Relaxed structures: CuSnSb2

Hydrostatic pressure was applied to CuSnSb2. The atoms and the lattice relaxed at each pressure.

CuSnSb2 (I-42d), relaxed in WC (SIESTA):
{"group": "I-42d", "cell": {"a": 6.18, "c": 12.44}, "sites": [["Cu", "4a", 0, 0, 0], ["Sb", "8d", 0.2038, 0.75, 0.125], ["Sn", "4b", 0, 0, 0.5]]}

CuSnSb2 (I-42d), at 1.5 GPa, relaxed in r2SCAN (VASP):
{"group": "I-42d", "cell": {"a": 6.139, "c": 12.212}, "sites": [["Cu", "4a", 0, 0, 0], ["Sb", "8d", 0.2044, 0.75, 0.125], ["Sn", "4b", 0, 0, 0.5]]}

CuSnSb2 (I-42d), at 1.5 GPa, relaxed in PBEsol (VASP):
{"group": "I-42d", "cell": {"a": 6.097, "c": 12.172}, "sites": [["Cu", "4a", 0, 0, 0], ["Sb", "8d", 0.2022, 0.75, 0.125], ["Sn", "4b", 0, 0, 0.5]]}

CuSnSb2 (I-42d), at 1.5 GPa, relaxed in BEEF-vdW (VASP):
{"group": "I-42d", "cell": {"a": 6.257, "c": 12.424}, "sites": [["Cu", "4a", 0, 0, 0], ["Sb", "8d", 0.2055, 0.75, 0.125], ["Sn", "4b", 0, 0, 0.5]]}

CuSnSb2 (I-42d), at 1.5 GPa, relaxed in WC (SIESTA):
{"group": "I-42d", "cell": {"a": 6.119, "c": 12.361}, "sites": [["Cu", "4a", 0, 0, 0], ["Sb", "8d", 0.2033, 0.75, 0.125], ["Sn", "4b", 0, 0, 0.5]]}

CuSnSb2 (I-42d), at 3 GPa, relaxed in r2SCAN (VASP):
{"group": "I-42d", "cell": {"a": 6.091, "c": 12.12}, "sites": [["Cu", "4a", 0, 0, 0], ["Sb", "8d", 0.2039, 0.75, 0.125], ["Sn", "4b", 0, 0, 0.5]]}

CuSnSb2 (I-42d), at 3 GPa, relaxed in PBEsol (VASP):
{"group": "I-42d", "cell": {"a": 6.047, "c": 12.089}, "sites": [["Cu", "4a", 0, 0, 0], ["Sb", "8d", 0.2019, 0.75, 0.125], ["Sn", "4b", 0, 0, 0.5]]}

CuSnSb2 (I-42d), at 3 GPa, relaxed in BEEF-vdW (VASP):
{"group": "I-42d", "cell": {"a": 6.198, "c": 12.306}, "sites": [["Cu", "4a", 0, 0, 0], ["Sb", "8d", 0.205, 0.75, 0.125], ["Sn", "4b", 0, 0, 0.5]]}

CuSnSb2 (I-42d), at 3 GPa, relaxed in WC (SIESTA):
{"group": "I-42d", "cell": {"a": 6.067, "c": 12.277}, "sites": [["Cu", "4a", 0, 0, 0], ["Sb", "8d", 0.2029, 0.75, 0.125], ["Sn", "4b", 0, 0, 0.5]]}

CuSnSb2 (I-42d), at 4.5 GPa, relaxed in r2SCAN (VASP):
{"group": "I-42d", "cell": {"a": 6.048, "c": 12.036}, "sites": [["Cu", "4a", 0, 0, 0], ["Sb", "8d", 0.2036, 0.75, 0.125], ["Sn", "4b", 0, 0, 0.5]]}

CuSnSb2 (I-42d), at 4.5 GPa, relaxed in PBEsol (VASP):
{"group": "I-42d", "cell": {"a": 6.005, "c": 12.007}, "sites": [["Cu", "4a", 0, 0, 0], ["Sb", "8d", 0.2017, 0.75, 0.125], ["Sn", "4b", 0, 0, 0.5]]}

CuSnSb2 (I-42d), at 4.5 GPa, relaxed in BEEF-vdW (VASP):
{"group": "I-42d", "cell": {"a": 6.147, "c": 12.197}, "sites": [["Cu", "4a", 0, 0, 0], ["Sb", "8d", 0.2046, 0.75, 0.125], ["Sn", "4b", 0, 0, 0.5]]}

CuSnSb2 (I-42d), at 4.5 GPa, relaxed in WC (SIESTA):
{"group": "I-42d", "cell": {"a": 6.016, "c": 12.222}, "sites": [["Cu", "4a", 0, 0, 0], ["Sb", "8d", 0.2026, 0.75, 0.125], ["Sn", "4b", 0, 0, 0.5]]}
